Relaxed structures from a DFT study of a recoiling O atom in SiO2; α-quartz structure, bonded to 2 Si, 180-atom cell at 0 K, 22° from pointing at a bonded neighbour, on a line that passes 0.3 Å from the O atom 4.9 Å ahead

They can include metastable forms, forms that only their symmetry keeps from distorting, and reference structures, such as a clean host or a free molecule. Many lattices were held, and may come from another functional. Learned potentials proposed many of the starting structures, and made any amorphous part.

A supercell after a recoil (120 O and 60 Si atoms), relaxed in r2SCAN:
180
Lattice="2.4538 -12.7503 5.4025 12.269 4.2501 -5.4025 -4.9076 8.5002 10.8049" pbc="T T T"
O 10.662 5.118 -2.867
O 8.755 3.284 -2.587
O 11.311 -1.074 -2.436
Si 7.296 0.115 -1.773
Si 12.219 0.09 -1.782
Si 9.67 4.38 -1.824
O 6.343 1.298 -1.228
O 11.229 1.198 -1.148
O 8.69 5.458 -1.119
O 10.591 3.691 -0.687
O 10.683 -4.691 -0.615
O 3.389 -0.479 -0.645
O 5.78 3.777 -0.614
O 8.166 -0.472 -0.54
Si 11.204 -6.077 0.037
Si 3.856 -1.884 0.009
Si 8.751 -1.865 0.035
Si 11.167 2.347 -0.014
Si 6.321 2.378 -0.026
Si 8.738 6.614 0.019
O 7.815 2.602 0.548
O 12.688 -5.843 0.631
O 5.361 -1.703 0.566
O 2.911 2.552 0.612
O 7.744 -5.824 0.68
O 0.442 -1.575 0.746
O 10.206 -1.58 0.675
O 10.212 -6.566 1.222
O 7.788 -2.479 1.184
O 12.672 -2.379 1.19
O 2.894 -2.303 1.239
O 5.371 1.829 1.168
O 10.226 1.848 1.205
O 7.758 6.215 1.242
Si 8.736 -6.352 1.847
Si 6.304 -2.225 1.776
Si 11.209 -2.124 1.826
Si 3.9 2.059 1.794
Si 8.74 2.097 1.779
Si 6.267 6.426 1.826
Si 1.439 -2.101 1.905
O 8.186 -7.746 2.449
O 5.724 -3.62 2.358
O 10.659 -3.515 2.435
O 3.359 0.68 2.447
O 8.173 0.723 2.394
O 5.74 5.025 2.426
O 8.205 9.186 2.428
O 0.889 -3.504 2.481
O 3.913 -5.51 2.912
O 6.378 -1.093 2.928
O 6.376 -9.573 2.971
O 8.786 -5.26 3.038
O 11.264 -1.025 3.018
O 3.954 3.173 2.963
O 8.753 3.209 2.956
O 6.272 7.532 3.02
O 1.485 -1.011 3.109
Si 4.793 -4.298 3.495
Si 2.402 -8.427 3.618
Si 7.274 -8.396 3.62
Si 9.757 -4.118 3.638
Si 7.264 0.089 3.57
Si 4.873 4.335 3.6
Si 9.692 4.359 3.587
Si 7.268 8.652 3.637
Si 2.372 0.223 3.651
O 3.562 -3.304 3.978
O 1.426 1.441 4.145
O 8.734 5.547 4.124
O 6.292 1.196 4.244
O 6.422 9.883 4.25
O 6.304 -7.298 4.301
O 1.603 -7.207 4.312
O 8.834 -2.982 4.31
O 3.894 5.394 4.311
O 4.584 -2.419 4.561
O 3.245 7.887 4.586
O 5.724 -4.79 4.716
O 8.238 -0.467 4.734
O 5.888 3.743 4.71
O 3.388 -9.019 4.754
O 0.895 -4.746 4.79
O 10.745 -4.731 4.764
O 8.198 8.036 4.814
O 0.76 3.855 4.902
O 3.24 -0.198 4.957
Si 3.877 -10.402 5.419
Si 6.278 -6.126 5.422
Si 8.703 -1.836 5.44
Si 6.31 2.344 5.392
Si 1.36 2.45 5.417
Si 3.796 6.595 5.383
Si 8.715 6.601 5.353
Si 1.455 -6.09 5.482
Si 6.358 10.94 5.479
Si 3.899 -1.458 5.702
O 7.76 -5.845 6.014
O 0.361 -1.602 6.008
O -2.028 2.527 5.992
O 7.785 2.519 6.026
O 2.823 2.709 6.056
O 0.341 6.929 6.076
O 5.236 6.92 6.053
O 2.847 -5.72 6.228
O 10.121 -1.558 6.161
O 7.621 -2.309 6.542
O 5.24 -1.093 6.508
O 7.715 6.069 6.509
O 2.876 -10.867 6.602
O 2.831 -2.275 6.591
O 0.42 1.812 6.574
O 10.212 1.854 6.649
O 5.287 1.954 6.581
O 2.791 6.141 6.567
O 5.333 10.347 6.582
O 5.316 -6.545 6.656
Si 1.417 -10.552 7.225
Si 1.335 -2.098 7.196
Si -1.055 2.044 7.194
Si 3.817 2.155 7.209
Si 6.266 6.349 7.172
Si 1.34 6.38 7.229
Si 3.839 10.552 7.16
Si 11.143 -2.126 7.277
Si 8.732 2.074 7.263
Si 3.931 -6.096 7.393
Si 6.264 -2.031 7.361
O 5.629 -3.473 7.725
O 0.831 -3.494 7.837
O -1.575 0.651 7.833
O 3.307 0.731 7.785
O 5.731 4.95 7.785
O 8.204 0.684 7.905
O 0.802 5 7.87
O 3.393 9.18 7.892
O 3.409 -7.434 8.15
O 1.534 -9.344 8.293
O 1.369 -0.982 8.363
O -1.021 3.173 8.355
O 3.866 3.219 8.433
O 8.743 3.197 8.444
O 1.432 7.479 8.409
O 6.521 -1.18 8.705
Si 4.718 -4.295 8.805
Si -0.111 -4.077 9.027
Si 2.41 0.092 8.972
Si -0.126 4.342 9.024
Si 4.828 4.386 9.008
Si 2.368 -8.225 9.096
Si 7.346 0.126 9.162
O 3.745 -3.215 9.56
O -1.075 -2.931 9.634
O 1.544 1.268 9.64
O 3.924 5.577 9.615
O 1.318 -7.16 9.708
O 6.34 1.27 9.701
O -1.099 5.458 9.675
O 3.384 -0.638 10.037
O 0.824 -4.632 10.231
O -1.715 -0.461 10.241
O 0.811 3.739 10.202
O 8.326 -0.357 10.356
Si 3.804 -2.055 10.705
Si -1.126 -1.846 10.842
Si 1.403 2.364 10.811
Si 1.315 -6.034 10.869
O 5.28 -1.876 11.342
O -2.056 2.494 11.348
O 0.356 -1.593 11.436
O 2.793 -2.444 11.907
O 0.406 1.727 11.915
O 0.342 -6.548 12.045
Si -1.077 1.931 12.511
Si 1.354 -2.162 12.582
O -1.636 0.556 13.141
O 0.792 -3.55 13.199
O -1.049 -5.327 13.905
Si -0.071 -4.156 14.43
O -1.02 -3.025 15.067

A supercell after a recoil (120 O and 60 Si atoms), relaxed in r2SCAN:
180
Lattice="2.4538 -12.7503 5.4025 12.269 4.2501 -5.4025 -4.9076 8.5002 10.8049" pbc="T T T"
O 10.592 4.991 -2.931
O 8.626 3.265 -2.824
O 11.452 -1.119 -2.35
Si 9.564 4.284 -1.92
Si 7.279 0.095 -1.763
Si 12.407 0.012 -1.696
O 6.337 1.286 -1.222
O 8.621 5.371 -1.188
O 11.38 1.093 -1.059
O 10.416 3.497 -0.807
O 3.475 -0.531 -0.691
O 5.765 3.793 -0.674
O 8.219 -0.433 -0.562
O 10.603 -4.658 -0.496
Si 8.706 6.537 -0.053
Si 3.888 -1.923 0.007
Si 8.82 -1.829 0.016
Si 11.131 2.285 -0.012
Si 6.256 2.395 -0.038
Si 11.189 -6.028 0.111
O 5.4 -1.748 0.548
O 10.214 6.716 0.504
O 10.284 -1.585 0.63
O 2.729 2.639 0.595
O 7.726 2.604 0.596
O 0.434 -1.63 0.696
O 12.626 -5.77 0.783
O 5.223 1.904 1.1
O 10.169 -6.647 1.218
O 12.712 -2.473 1.163
O 7.853 -2.406 1.183
O 2.913 -2.284 1.244
O 0.347 1.762 1.238
O 10.15 1.79 1.179
O 7.749 6.123 1.187
Si 3.759 2.142 1.748
Si 8.685 -6.363 1.799
Si 6.362 -2.214 1.765
Si 11.281 -2.176 1.781
Si 8.692 2.093 1.795
Si 6.288 6.391 1.82
Si 13.642 -6.375 1.887
Si 1.438 -2.124 1.88
O 8.075 -7.719 2.434
O 5.835 -3.605 2.383
O 10.647 -3.545 2.393
O 3.291 0.732 2.388
O 8.114 0.74 2.447
O 5.713 5.01 2.422
O 8.285 9.135 2.351
O 0.95 -3.53 2.486
O 3.848 3.247 2.934
O 6.226 -9.46 3.045
O 8.732 -5.25 2.964
O 3.867 -5.188 2.965
O 6.342 -1.115 2.952
O 11.29 -1.102 3.013
O 8.771 3.22 2.955
O 6.366 7.475 3.023
O 1.448 -1.012 3.061
Si 4.851 -4.08 3.583
Si 9.735 -4.141 3.579
Si 7.222 0.065 3.61
Si 2.405 0.167 3.622
Si 4.823 4.35 3.599
Si 9.753 4.355 3.552
Si 7.362 8.619 3.579
Si 2.205 -8.291 3.65
Si 7.193 -8.309 3.658
O 1.143 -7.227 4.228
O 3.962 -2.862 4.165
O 1.483 1.344 4.232
O 8.854 5.555 4.151
O 6.465 9.842 4.161
O 8.811 -3.019 4.282
O 6.201 1.13 4.269
O 3.939 5.484 4.339
O 6.282 -7.197 4.394
O 2.996 -9.339 4.612
O 10.699 -4.813 4.696
O 5.803 3.688 4.704
O 1.172 -4.756 4.821
O 5.769 -4.636 4.796
O 8.203 -0.512 4.764
O 3.371 -0.391 4.804
O 0.925 3.848 4.841
O 8.273 8.04 4.782
O 3.253 7.926 4.985
O 3.193 -6.938 5.274
Si 3.719 -10.506 5.394
Si 8.748 -1.879 5.42
Si 3.812 -1.833 5.401
Si 6.281 2.304 5.385
Si 1.428 2.434 5.427
Si 8.791 6.621 5.371
Si 6.376 10.889 5.39
Si 1.635 -6.184 5.526
Si 6.273 -5.999 5.496
Si 3.862 6.524 5.559
O 7.8 2.442 5.897
O 0.437 6.915 6.048
O 7.778 -5.79 6.052
O 10.214 -1.635 6.051
O 0.259 -1.471 6.05
O 2.891 2.66 6.071
O 5.219 -1.693 6.193
O 5.292 6.873 6.203
O 2.717 -2.351 6.458
O 7.77 6.059 6.486
O 5.336 10.243 6.481
O 7.738 -2.344 6.613
O 0.428 1.887 6.58
O 5.338 1.919 6.646
O 2.83 5.991 6.675
Si 3.705 -6.606 6.787
O 5.31 -6.309 6.769
O 2.576 -5.469 6.94
Si 1.285 -2.1 7.142
Si -1.082 2.048 7.132
Si 3.868 10.445 7.074
Si 11.258 -2.205 7.15
Si 8.763 2.212 7.184
Si 1.353 6.321 7.247
Si 6.328 -2.002 7.306
Si 3.864 2.156 7.258
Si 6.387 6.301 7.275
O -1.572 0.636 7.747
O 3.515 -7.839 7.846
O 0.693 -3.455 7.759
O 5.824 4.898 7.849
O 0.734 4.966 7.849
O 3.328 9.146 7.83
O 3.31 0.764 7.873
O 8.378 0.845 7.967
O 8.607 3.457 8.165
O 5.939 -3.264 8.29
O 6.383 -0.776 8.346
O -1.118 3.169 8.304
O 1.457 -1.05 8.372
O 1.444 7.434 8.422
O 1.538 -9.534 8.465
O 3.892 3.246 8.451
Si 2.5 -8.347 8.995
Si -0.093 -4.135 8.99
Si 2.36 0.118 8.997
Si -0.186 4.294 8.997
Si 4.854 4.403 9.048
Si 7.373 0.269 9.075
O 1.568 -7.155 9.552
O 3.939 5.623 9.585
Si 5.228 -3.513 9.685
O 3.643 -3.16 9.669
O -1.048 -3.027 9.697
O 1.389 1.176 9.709
O 6.42 1.393 9.718
O -1.125 5.405 9.696
O 0.928 -4.669 10.142
O -1.573 -0.476 10.136
O 3.362 -0.526 10.139
O 0.78 3.672 10.13
O 8.208 -0.47 10.258
Si 1.449 -6.077 10.741
Si 3.623 -1.954 10.777
Si -1.052 -1.851 10.807
Si 1.339 2.34 10.838
O 5.336 -2.219 11.028
O 0.447 -1.604 11.4
O -2.019 2.591 11.423
O 2.837 2.622 11.378
O 0.43 -6.658 11.862
O -1.994 -2.259 12.05
O 2.861 -2.264 12.133
O 0.402 1.867 12.067
Si 1.316 -2.068 12.682
Si -1.087 2.123 12.673
O 0.811 -3.479 13.254
O -1.628 0.784 13.357
O -0.901 -5.411 13.779
Si -0.029 -4.221 14.426
O -1.046 -3.234 15.161
